Relaxed structures from a DFT study of interstitial N at the metastable form of the coincidence interface of Al-terminated θ-CuAl2(001) with Ta-terminated WC-type TaN(0001)

They can include metastable forms and reference structures, such as a clean host or a free molecule. Learned potentials proposed many of the starting structures, and made any amorphous part.

A periodic cell (Al62Cu31N46Ta60), relaxed in r2SCAN with the first 48 atoms held:
199
Lattice="6.0007 6.0007 0 -12.0015 6.0007 0 -0.606 -0.1212 23.9864" pbc="T T T"
Cu -1.66 2.664 0.039
Cu 0.031 4.351 0.043
Al -8.391 5.079 0.221
Al -3.814 6.517 0.208
Al -0.982 6.486 0.233
Al 1.763 6.913 0.218
Al -7.09 9.76 0.18
Al -3.794 3.675 0.252
Al -6.525 7.131 0.318
Al -4.448 9.22 0.32
Al 0.665 2.027 0.424
Al 2.387 4.179 0.419
Al 4.504 6.298 0.414
Al -0.2 8.895 1.339
N -9.244 5.205 20.308
N -4.458 6.418 20.344
N -7.236 7.208 20.335
N -5.248 9.198 20.336
N -0.849 2.811 20.407
N -3.647 3.6 20.357
N -6.449 4.395 20.377
N 1.171 4.793 20.398
N -1.64 5.608 20.356
N -12.043 5.995 20.354
N 3.167 6.791 20.399
N 0.359 7.603 20.383
N -10.034 8.004 20.353
N -2.434 8.411 20.378
N -8.046 10.007 20.364
Ta -4.007 1.992 21.831
Ta -2.058 4.021 21.84
Ta -4.83 4.807 21.794
Ta -7.667 5.622 21.779
Ta -0.032 5.969 21.827
Ta -10.415 6.375 21.762
Ta -2.847 6.792 21.793
Ta -8.406 8.381 21.798
Ta -3.663 9.628 21.781
Ta -6.42 10.367 21.802
Ta -1.217 1.165 21.878
Ta 0.796 3.179 21.876
Ta 2.786 5.175 21.927
Ta -5.641 7.603 21.858
Ta -0.816 8.777 21.917
Cu -6.507 4.689 23.848
Cu -2.725 8.471 23.845
Cu -11.469 5.581 23.948
Cu -9.609 7.434 23.943
Cu -2.829 2.011 1.949
Cu -8.221 8.443 1.945
Cu -5.776 10.898 1.932
Cu -5.252 5.314 2.046
Cu 0.637 5.529 1.976
Cu -2.591 8.002 2.063
Al -1.293 3.958 2.458
Al -9.662 6.323 2.541
Al -0.538 1.179 3.009
Al 1.493 3.214 3.012
Al -7.697 4.373 3.218
Al -6.473 7.225 3.246
Al -4.528 9.177 3.233
Al -7.668 10.337 3.308
Al -4.536 3.206 3.365
Al -3.192 5.944 3.375
Al 2.506 6.179 3.357
Al -0.51 7.274 3.407
Cu -2.466 2.28 4.3
Cu 0.415 5.178 4.324
Cu -8.581 8.118 4.291
Cu -5.487 11.248 4.287
Cu -5.532 5.224 4.393
Cu -2.55 8.232 4.446
Al -6.562 9.172 5.427
Al -0.407 3.127 5.475
Al 2.486 4.18 5.529
Al 4.456 6.207 5.53
Al -10.579 7.219 5.499
Al -4.605 7.277 5.489
Al -6.527 3.171 5.566
Al -3.39 4.312 5.649
Al -7.595 6.114 5.602
Al 1.4 7.272 5.588
Al -3.499 10.296 5.592
Al -1.601 6.281 5.817
Cu -2.458 2.227 6.679
Cu -5.475 5.182 6.746
Cu 0.508 5.176 6.693
Cu -8.587 8.146 6.728
Cu -5.569 11.235 6.727
Cu -2.686 8.337 6.918
Al -5.115 8.882 7.62
Al -4.665 2.956 7.798
Al -7.734 10.285 7.772
Al -1.479 4.237 7.903
Al 2.473 6.237 7.991
Al 1.408 3.279 8.125
Al -7.298 4.112 8.055
Al -9.59 6.251 8.065
Al -3.621 6.354 8.096
Al -0.505 1.17 8.176
Al -6.695 6.884 8.158
Al -1.191 7.319 8.522
Cu -3.454 9.888 8.945
Cu -2.578 2.316 9.008
Cu 0.304 5.558 9.029
Cu -5.251 4.914 9.111
Cu -5.708 10.889 9.082
Cu -8.505 8.312 9.152
N -2.722 6.811 9.887
Al -7.847 10.148 10.725
Al -0.888 2.774 10.783
Al -3.718 3.568 10.778
Al -1.56 5.492 10.753
Al -4.455 6.431 10.794
Al 3.206 6.775 10.842
Al -7.196 7.126 10.823
Al 0.418 7.496 10.807
Al -10.248 7.901 10.795
Al -2.459 8.472 10.832
Al -5.196 9.225 10.827
Al -6.654 4.382 10.866
Al 1.355 4.625 10.864
Al -9.393 5.317 10.866
Cu -0.148 0.196 10.991
Ta -4.044 1.981 13.101
Ta 0.755 3.194 13.106
Ta -2.049 3.998 13.081
Ta -4.833 4.784 13.108
Ta 2.776 5.195 13.102
Ta -7.642 5.601 13.089
Ta -0.042 5.985 13.123
Ta -10.433 6.403 13.135
Ta -5.627 7.602 13.069
Ta -8.437 8.412 13.089
Ta -0.834 8.774 13.093
Ta -3.629 9.588 13.133
Ta -6.423 10.403 13.119
Ta -1.245 1.208 13.157
Ta -2.829 6.786 13.172
N -0.85 2.811 14.59
N -3.65 3.6 14.574
N -6.446 4.398 14.565
N 1.164 4.797 14.582
N -9.245 5.205 14.58
N -1.646 5.599 14.588
N -12.05 6.008 14.585
N -4.446 6.402 14.577
N 3.15 6.801 14.592
N -7.244 7.214 14.555
N 0.352 7.595 14.582
N -10.043 8.017 14.574
N -2.436 8.394 14.589
N -5.241 9.205 14.572
N -8.042 10.007 14.571
Ta -1.243 1.201 16.032
Ta -4.042 1.996 16.023
Ta 0.76 3.202 16.025
Ta -2.041 3.997 16.021
Ta -4.841 4.796 16.012
Ta 2.76 5.2 16.027
Ta -7.638 5.601 16.004
Ta -0.038 5.995 16.025
Ta -10.441 6.404 16.015
Ta -2.839 6.795 16.025
Ta -5.641 7.6 16.004
Ta -8.439 8.403 16.006
Ta -0.837 8.797 16.02
Ta -3.638 9.6 16.014
Ta -6.44 10.402 16.014
N -0.843 2.804 17.485
N -3.643 3.599 17.473
N -6.442 4.397 17.465
N 1.16 4.802 17.486
N -9.24 5.203 17.454
N -1.639 5.599 17.477
N -12.048 6.006 17.47
N -4.446 6.401 17.464
N 3.157 6.801 17.487
N -7.241 7.204 17.454
N 0.359 7.601 17.48
N -10.044 8.01 17.466
N -2.436 8.402 17.471
N -5.243 9.201 17.458
N -8.046 10.006 17.468
Ta -1.24 1.201 18.947
Ta -4.04 1.996 18.937
Ta 0.76 3.2 18.944
Ta -2.039 3.998 18.933
Ta -4.841 4.797 18.918
Ta 2.762 5.2 18.947
Ta -7.637 5.597 18.902
Ta -0.035 5.999 18.937
Ta -10.441 6.403 18.903
Ta -2.837 6.8 18.921
Ta -5.639 7.6 18.91
Ta -8.439 8.402 18.912
Ta -0.837 8.798 18.941
Ta -3.636 9.598 18.905
Ta -6.441 10.401 18.914

A slab (Al62Cu31N46Ta60), relaxed in r2SCAN with the first 48 atoms held:
199
Lattice="6.0007 6.0007 0 -12.0015 6.0007 0 0 0 35.87" pbc="T T F"
N 1.967 2.003 13.746
N -9.244 5.205 13.701
N -1.64 5.608 13.749
N 5.959 5.995 13.748
N -4.458 6.418 13.737
N -7.236 7.208 13.728
N -5.248 9.198 13.729
N -0.849 2.811 13.8
N -3.647 3.6 13.75
N 3.955 4.006 13.758
N -6.449 4.395 13.77
N 1.171 4.793 13.791
N 3.167 6.791 13.792
N 0.359 7.603 13.777
N -2.434 8.411 13.771
Ta -2.058 4.021 15.233
Ta -4.83 4.807 15.187
Ta -7.667 5.622 15.172
Ta -0.032 5.969 15.22
Ta -10.415 6.375 15.155
Ta -2.847 6.792 15.186
Ta 1.994 7.993 15.224
Ta -8.406 8.381 15.191
Ta -3.663 9.628 15.174
Ta -6.42 10.367 15.196
Ta -1.217 1.165 15.271
Ta 0.796 3.179 15.269
Ta 2.786 5.175 15.32
Ta -5.641 7.603 15.251
Ta -0.816 8.777 15.311
Cu -6.507 4.689 17.241
Cu -2.725 8.471 17.238
Cu -9.609 7.434 17.337
Cu -5.468 11.582 17.341
Cu -2.266 2.542 17.418
Cu -0.575 4.23 17.422
Al -4.4 3.554 17.631
Al -8.997 4.958 17.6
Al -4.42 6.395 17.588
Al -1.588 6.365 17.612
Al 1.157 6.792 17.597
Al -7.696 9.639 17.56
Al -7.13 7.01 17.697
Al -5.054 9.099 17.7
Al 0.059 1.906 17.804
Al 1.781 4.058 17.799
Al 3.898 6.176 17.794
Al -0.806 8.773 18.719
N -9.269 5.233 5.306
Ta -10.431 6.392 6.446
Ta -1.258 1.212 6.514
Ta 0.751 3.22 6.514
Ta -2.042 4.003 6.514
Ta -4.831 4.801 6.511
Ta 2.753 5.21 6.517
Ta -7.647 5.599 6.46
Ta -0.043 6.007 6.514
Ta -2.84 6.793 6.511
Ta -5.646 7.608 6.504
Ta 1.955 8.005 6.514
Ta -8.444 8.423 6.521
Ta -0.831 8.794 6.526
Ta -3.637 9.608 6.46
Ta -6.462 10.407 6.522
N 1.95 2.013 7.98
N -0.847 2.808 7.99
N -3.642 3.603 7.989
N 3.958 4.005 7.975
N -6.438 4.402 7.984
N 1.154 4.808 7.992
N -9.244 5.205 7.973
N -1.642 5.603 7.989
N 5.949 6.012 7.98
N -4.44 6.401 7.98
N 3.155 6.808 7.992
N -7.239 7.205 7.977
N 0.355 7.608 7.989
N -2.441 8.399 7.984
N -5.244 9.201 7.977
Ta -1.239 1.2 9.415
Ta 0.762 3.2 9.415
Ta -2.037 3.999 9.416
Ta -4.837 4.797 9.408
Ta 2.761 5.202 9.419
Ta -7.636 5.599 9.393
Ta -0.037 5.999 9.417
Ta -10.443 6.404 9.393
Ta -2.836 6.799 9.408
Ta -5.637 7.598 9.399
Ta 1.963 7.999 9.418
Ta -8.44 8.399 9.402
Ta -0.838 8.8 9.412
Ta -3.638 9.598 9.393
Ta -6.437 10.401 9.403
N -9.242 5.202 10.844
N 1.956 2.006 10.859
N -0.841 2.802 10.88
N -3.64 3.599 10.872
N 3.957 4.006 10.864
N -6.441 4.399 10.864
N 1.161 4.803 10.88
N -1.638 5.601 10.871
N 5.956 6.006 10.859
N -4.441 6.402 10.862
N 3.16 6.801 10.881
N -7.241 7.202 10.852
N 0.36 7.602 10.877
N -2.438 8.403 10.864
N -5.241 9.203 10.852
Ta -1.239 1.201 12.337
Ta 0.761 3.2 12.336
Ta -2.037 3.999 12.326
Ta -4.84 4.798 12.312
Ta 2.763 5.2 12.34
Ta -7.637 5.597 12.293
Ta -0.035 6 12.33
Ta -10.441 6.402 12.291
Ta -2.837 6.801 12.311
Ta -5.639 7.6 12.303
Ta 1.962 7.997 12.331
Ta -8.439 8.402 12.304
Ta -0.837 8.799 12.334
Ta -3.636 9.599 12.294
Ta -6.441 10.401 12.306
Cu -3.441 1.901 19.334
Cu -8.819 8.333 19.333
Cu -6.384 10.775 19.312
Cu -5.936 5.185 19.445
Cu 0.029 5.398 19.354
Cu -3.204 7.894 19.445
Al -1.934 3.879 19.852
Al -10.264 6.223 19.894
Al -1.145 1.065 20.355
Al 0.887 3.115 20.382
Al -8.298 4.274 20.606
Al -5.141 9.05 20.623
Al -5.156 3.086 20.741
Al 3.76 4.207 20.725
Al -3.872 5.842 20.713
Al 1.911 6.042 20.726
Al -7.066 7.113 20.652
Al -1.116 7.139 20.758
Cu -3.07 2.148 21.678
Cu -0.178 5.061 21.72
Cu -9.178 8.04 21.674
Cu -6.06 11.157 21.65
Cu -6.133 5.101 21.825
Cu -3.148 8.107 21.817
Al 0.825 1.161 22.882
Al -1.072 3.05 22.893
Al 1.88 4.125 22.932
Al 3.863 6.084 22.91
Al -7.064 9.036 22.899
Al -4.058 10.194 22.935
Al -4.061 4.173 23.006
Al -8.175 6.049 22.999
Al -2.197 6.054 23.03
Al -5.17 7.104 22.986
Al 0.797 7.159 22.968
Al -1.132 9.094 23.009
Cu -3.108 2.089 24.089
Cu -9.139 8.108 24.094
Cu -6.12 11.13 24.067
Cu -0.147 5.112 24.158
Cu -3.162 8.107 24.23
Cu -6.145 5.096 24.279
Al -5.245 9.081 25.147
Al -5.149 3.006 25.19
Al 3.83 4.139 25.188
Al -2.166 4.157 25.231
Al 1.894 6.049 25.237
Al -10.056 6.07 25.245
Al -1.066 1.147 25.271
Al 0.803 3.052 25.267
Al -7.129 7.139 25.306
Al -1.133 7.147 25.321
Al -8.222 4.125 25.441
Al -4.112 6.034 25.419
Cu -6.139 11.017 26.528
Cu -3.201 2.02 26.59
Cu -3.432 8.121 26.636
Cu -9.089 8.17 26.621
Cu -0.093 5.199 26.747
Cu -6.121 4.806 26.779
Al -1.131 3.01 27.512
Al -3.738 4.164 27.456
Al 0.334 7.83 27.502
Al 0.898 1.002 27.586
Al -8.126 6.076 27.592
Al -6.13 8.528 27.595
Cu 4.451 6.592 27.724
Al -4.118 10.374 27.718
Al -2.153 6.329 27.788
Al 1.381 3.578 27.93
Al 3.954 4.192 27.939
Al 2.105 6.078 28.017
Al -1.687 9.321 28.117
Al -4.871 6.337 28.218
Al -3.76 8.318 29.364

A slab (Al62Cu31N46Ta60), relaxed in r2SCAN with the first 48 atoms held:
199
Lattice="6.0007 6.0007 0 -12.0015 6.0007 0 0 0 35.87" pbc="T T F"
N 1.967 2.003 13.746
N -9.244 5.205 13.701
N -1.64 5.608 13.749
N 5.959 5.995 13.748
N -4.458 6.418 13.737
N -7.236 7.208 13.728
N -5.248 9.198 13.729
N -0.849 2.811 13.8
N -3.647 3.6 13.75
N 3.955 4.006 13.758
N -6.449 4.395 13.77
N 1.171 4.793 13.791
N 3.167 6.791 13.792
N 0.359 7.603 13.777
N -2.434 8.411 13.771
Ta -2.058 4.021 15.233
Ta -4.83 4.807 15.187
Ta -7.667 5.622 15.172
Ta -0.032 5.969 15.22
Ta -10.415 6.375 15.155
Ta -2.847 6.792 15.186
Ta 1.994 7.993 15.224
Ta -8.406 8.381 15.191
Ta -3.663 9.628 15.174
Ta -6.42 10.367 15.196
Ta -1.217 1.165 15.271
Ta 0.796 3.179 15.269
Ta 2.786 5.175 15.32
Ta -5.641 7.603 15.251
Ta -0.816 8.777 15.311
Cu -6.507 4.689 17.241
Cu -2.725 8.471 17.238
Cu -9.609 7.434 17.337
Cu -5.468 11.582 17.341
Cu -2.266 2.542 17.418
Cu -0.575 4.23 17.422
Al -4.4 3.554 17.631
Al -8.997 4.958 17.6
Al -4.42 6.395 17.588
Al -1.588 6.365 17.612
Al 1.157 6.792 17.597
Al -7.696 9.639 17.56
Al -7.13 7.01 17.697
Al -5.054 9.099 17.7
Al 0.059 1.906 17.804
Al 1.781 4.058 17.799
Al 3.898 6.176 17.794
Al -0.806 8.773 18.719
Ta -8.137 5.89 4.968
N -6.402 5.441 5.558
Ta -1.252 1.188 6.508
Ta -4.071 2.042 6.522
Ta 0.761 3.203 6.506
Ta -2.003 4.018 6.522
Ta -4.766 4.826 6.537
Ta 2.752 5.202 6.506
Ta -0.048 6.065 6.514
Ta -10.429 6.355 6.533
Ta -2.832 6.867 6.522
Ta -5.798 7.482 6.493
Ta -8.435 8.315 6.508
Ta -0.875 9.028 6.521
Ta -3.667 9.717 6.508
Ta -6.441 10.347 6.504
N -5.27 9.189 7.95
N 1.941 2.009 7.998
N -0.839 2.809 7.984
N -3.612 3.597 8.004
N 3.941 4.016 7.97
N 1.152 4.811 7.976
N -9.335 5.197 8.047
N -1.634 5.627 7.984
N 5.921 6.003 7.979
N -4.429 6.41 7.993
N 3.154 6.807 7.978
N -7.247 7.259 8.04
N 0.365 7.618 7.988
N -2.43 8.438 7.983
N -6.374 4.354 8.074
Ta -7.642 5.593 9.319
Ta -1.242 1.199 9.414
Ta 0.762 3.202 9.416
Ta -2.026 4.003 9.42
Ta -4.822 4.793 9.426
Ta 2.759 5.2 9.412
Ta -0.031 6.005 9.415
Ta -10.454 6.395 9.405
Ta -2.831 6.809 9.411
Ta -5.647 7.604 9.396
Ta 1.972 7.998 9.42
Ta -8.443 8.402 9.404
Ta -0.824 8.798 9.421
Ta -3.656 9.601 9.395
Ta -6.458 10.402 9.401
N -9.24 5.201 10.841
N -7.245 7.197 10.844
N 1.951 2.009 10.87
N -0.84 2.803 10.881
N -3.632 3.599 10.88
N 3.951 4.007 10.866
N -6.438 4.398 10.865
N 1.16 4.803 10.881
N -1.634 5.606 10.874
N 5.946 6.005 10.864
N -4.438 6.407 10.87
N 3.161 6.801 10.88
N 0.366 7.602 10.882
N -2.436 8.404 10.872
N -5.25 9.202 10.856
Ta -1.239 1.201 12.337
Ta 0.761 3.2 12.336
Ta -2.035 4 12.327
Ta -4.839 4.799 12.313
Ta 2.762 5.199 12.339
Ta -7.638 5.596 12.277
Ta -0.033 6.001 12.33
Ta -10.442 6.401 12.292
Ta -2.836 6.803 12.313
Ta -5.641 7.6 12.3
Ta 1.964 7.997 12.332
Ta -8.44 8.4 12.302
Ta -0.836 8.8 12.334
Ta -3.638 9.599 12.292
Ta -6.443 10.4 12.305
Cu -3.441 1.901 19.334
Cu -8.818 8.333 19.334
Cu -6.383 10.774 19.312
Cu -5.936 5.184 19.446
Cu 0.029 5.398 19.355
Cu -3.204 7.894 19.446
Al -1.933 3.878 19.854
Al -10.263 6.223 19.894
Al -1.144 1.065 20.355
Al 0.887 3.114 20.382
Al -8.298 4.274 20.608
Al -5.141 9.049 20.624
Al -5.156 3.085 20.742
Al 3.761 4.206 20.726
Al -3.872 5.841 20.714
Al 1.912 6.041 20.727
Al -7.065 7.113 20.652
Al -1.115 7.138 20.758
Cu -3.069 2.148 21.679
Cu -0.177 5.061 21.72
Cu -9.177 8.039 21.674
Cu -6.059 11.157 21.651
Cu -6.132 5.1 21.825
Cu -3.148 8.107 21.817
Al 0.826 1.161 22.884
Al -1.071 3.05 22.895
Al 1.881 4.124 22.933
Al 3.864 6.084 22.91
Al -7.063 9.036 22.9
Al -4.057 10.194 22.937
Al -4.06 4.172 23.007
Al -8.175 6.049 23
Al -2.196 6.053 23.031
Al -5.169 7.104 22.986
Al 0.798 7.159 22.969
Al -1.131 9.093 23.01
Cu -3.107 2.089 24.09
Cu -9.138 8.107 24.095
Cu -6.119 11.13 24.067
Cu -0.146 5.111 24.159
Cu -3.161 8.106 24.23
Cu -6.144 5.096 24.278
Al -5.244 9.081 25.148
Al -5.149 3.006 25.192
Al 3.83 4.139 25.189
Al -2.165 4.157 25.232
Al 1.895 6.049 25.238
Al -10.055 6.07 25.246
Al -1.065 1.147 25.272
Al 0.803 3.052 25.268
Al -7.127 7.139 25.307
Al -1.132 7.146 25.322
Al -8.221 4.125 25.441
Al -4.112 6.034 25.419
Cu -6.139 11.017 26.529
Cu -3.199 2.019 26.591
Cu -3.429 8.12 26.637
Cu -9.088 8.17 26.621
Cu -0.093 5.199 26.749
Cu -6.121 4.811 26.777
Al -1.131 3.011 27.514
Al -3.741 4.162 27.456
Al 0.335 7.827 27.504
Al 0.899 1.002 27.588
Al -8.128 6.076 27.593
Al -6.128 8.527 27.596
Cu 4.453 6.592 27.725
Al -4.117 10.373 27.718
Al -2.153 6.326 27.787
Al 1.382 3.578 27.931
Al 3.956 4.192 27.941
Al 2.107 6.078 28.019
Al -1.685 9.323 28.116
Al -4.869 6.337 28.219
Al -3.758 8.318 29.365

A slab (Al62Cu31N46Ta60), relaxed in r2SCAN with the first 48 atoms held:
199
Lattice="6.0007 6.0007 0 -12.0015 6.0007 0 0 0 35.87" pbc="T T F"
N 1.967 2.003 13.746
N -9.244 5.205 13.701
N -1.64 5.608 13.749
N 5.959 5.995 13.748
N -4.458 6.418 13.737
N -7.236 7.208 13.728
N -5.248 9.198 13.729
N -0.849 2.811 13.8
N -3.647 3.6 13.75
N 3.955 4.006 13.758
N -6.449 4.395 13.77
N 1.171 4.793 13.791
N 3.167 6.791 13.792
N 0.359 7.603 13.777
N -2.434 8.411 13.771
Ta -2.058 4.021 15.233
Ta -4.83 4.807 15.187
Ta -7.667 5.622 15.172
Ta -0.032 5.969 15.22
Ta -10.415 6.375 15.155
Ta -2.847 6.792 15.186
Ta 1.994 7.993 15.224
Ta -8.406 8.381 15.191
Ta -3.663 9.628 15.174
Ta -6.42 10.367 15.196
Ta -1.217 1.165 15.271
Ta 0.796 3.179 15.269
Ta 2.786 5.175 15.32
Ta -5.641 7.603 15.251
Ta -0.816 8.777 15.311
Cu -6.507 4.689 17.241
Cu -2.725 8.471 17.238
Cu -9.609 7.434 17.337
Cu -5.468 11.582 17.341
Cu -2.266 2.542 17.418
Cu -0.575 4.23 17.422
Al -4.4 3.554 17.631
Al -8.997 4.958 17.6
Al -4.42 6.395 17.588
Al -1.588 6.365 17.612
Al 1.157 6.792 17.597
Al -7.696 9.639 17.56
Al -7.13 7.01 17.697
Al -5.054 9.099 17.7
Al 0.059 1.906 17.804
Al 1.781 4.058 17.799
Al 3.898 6.176 17.794
Al -0.806 8.773 18.719
N -6.463 8.886 5.402
Ta -8.459 8.405 6.437
Ta -1.255 1.243 6.522
Ta 0.768 3.209 6.517
Ta -2.041 4.008 6.516
Ta -4.845 4.763 6.516
Ta 2.716 5.245 6.521
Ta -7.671 5.543 6.516
Ta -0.056 6.009 6.516
Ta -10.44 6.413 6.508
Ta -2.853 6.794 6.516
Ta -5.652 7.483 6.453
Ta 1.948 8.011 6.521
Ta -0.86 8.79 6.523
Ta -3.638 9.601 6.491
Ta -6.523 10.514 6.452
N -0.03 0.04 7.996
N 1.968 2.015 7.956
N -0.84 2.814 7.995
N -3.643 3.598 7.996
N 3.948 4.026 7.959
N -6.445 4.388 7.99
N 1.151 4.812 7.997
N -9.251 5.197 7.975
N -1.643 5.602 7.993
N -4.417 6.376 8
N 3.153 6.82 7.998
N -7.244 7.19 7.952
N 0.351 7.604 7.995
N -2.447 8.397 7.985
N -5.24 9.199 7.958
Ta -1.235 1.205 9.421
Ta 0.766 3.206 9.417
Ta -2.034 3.997 9.419
Ta -4.836 4.791 9.415
Ta 2.763 5.205 9.419
Ta -7.639 5.594 9.4
Ta -0.038 6 9.422
Ta -10.436 6.406 9.4
Ta -2.836 6.793 9.415
Ta -5.638 7.595 9.384
Ta 1.962 7.999 9.423
Ta -8.435 8.405 9.383
Ta -0.84 8.794 9.42
Ta -3.648 9.594 9.392
Ta -6.438 10.404 9.385
N -9.243 5.2 10.846
N -7.242 7.205 10.843
N -5.246 9.2 10.842
N 1.962 2.009 10.853
N -0.838 2.804 10.881
N -3.64 3.598 10.875
N 3.959 4.005 10.854
N -6.443 4.396 10.867
N 1.162 4.803 10.882
N -1.638 5.601 10.875
N 5.957 6.005 10.857
N -4.444 6.401 10.86
N 3.162 6.803 10.884
N 0.359 7.601 10.881
N -2.44 8.401 10.866
Ta -1.238 1.2 12.339
Ta 0.763 3.201 12.337
Ta -2.037 3.998 12.328
Ta -4.841 4.798 12.314
Ta 2.764 5.199 12.34
Ta -7.638 5.598 12.295
Ta -0.034 6 12.332
Ta -10.44 6.403 12.293
Ta -2.838 6.801 12.313
Ta -5.64 7.6 12.299
Ta 1.962 7.996 12.333
Ta -8.438 8.403 12.299
Ta -0.839 8.799 12.337
Ta -3.638 9.598 12.294
Ta -6.441 10.401 12.3
Cu -3.441 1.902 19.334
Cu -8.819 8.334 19.334
Cu -6.385 10.775 19.312
Cu -5.937 5.186 19.445
Cu 0.029 5.398 19.355
Cu -3.205 7.896 19.445
Al -1.933 3.878 19.853
Al -10.264 6.224 19.893
Al -1.145 1.066 20.355
Al 0.886 3.115 20.382
Al -8.298 4.275 20.607
Al -5.142 9.05 20.623
Al -5.157 3.087 20.741
Al 3.76 4.207 20.725
Al -3.872 5.842 20.712
Al 1.911 6.042 20.727
Al -7.066 7.114 20.652
Al -1.116 7.139 20.758
Cu -3.07 2.15 21.679
Cu -0.178 5.063 21.72
Cu -9.178 8.041 21.674
Cu -6.06 11.158 21.65
Cu -6.133 5.102 21.825
Cu -3.149 8.109 21.817
Al 0.825 1.162 22.882
Al -1.072 3.051 22.894
Al 1.88 4.126 22.933
Al 3.863 6.085 22.91
Al -7.064 9.038 22.899
Al -4.059 10.195 22.936
Al -4.061 4.174 23.006
Al -8.176 6.05 22.999
Al -2.198 6.055 23.03
Al -5.17 7.105 22.985
Al 0.796 7.161 22.969
Al -1.133 9.096 23.009
Cu -3.109 2.091 24.09
Cu -9.139 8.109 24.094
Cu -6.12 11.132 24.066
Cu -0.148 5.114 24.159
Cu -3.162 8.108 24.229
Cu -6.145 5.098 24.278
Al -5.245 9.083 25.147
Al -5.151 3.008 25.192
Al 3.829 4.141 25.187
Al -2.167 4.158 25.231
Al -10.057 6.071 25.245
Al 1.894 6.05 25.238
Al -1.067 1.149 25.272
Al 0.801 3.054 25.268
Al -7.129 7.141 25.306
Al -1.134 7.149 25.321
Al -8.223 4.127 25.44
Al -4.113 6.036 25.419
Cu -6.141 11.019 26.528
Cu -3.202 2.021 26.59
Cu -3.43 8.123 26.636
Cu -9.09 8.172 26.62
Cu -0.094 5.2 26.747
Cu -6.122 4.813 26.777
Al -1.133 3.012 27.513
Al -3.742 4.165 27.456
Al 0.333 7.829 27.503
Al 0.897 1.004 27.586
Al -8.129 6.078 27.591
Al -6.13 8.53 27.595
Cu 4.45 6.594 27.724
Al -4.119 10.375 27.717
Al -2.155 6.328 27.786
Al 1.38 3.58 27.93
Al 3.953 4.194 27.939
Al 2.105 6.079 28.018
Al -1.687 9.325 28.116
Al -4.871 6.339 28.219
Al -3.76 8.321 29.364
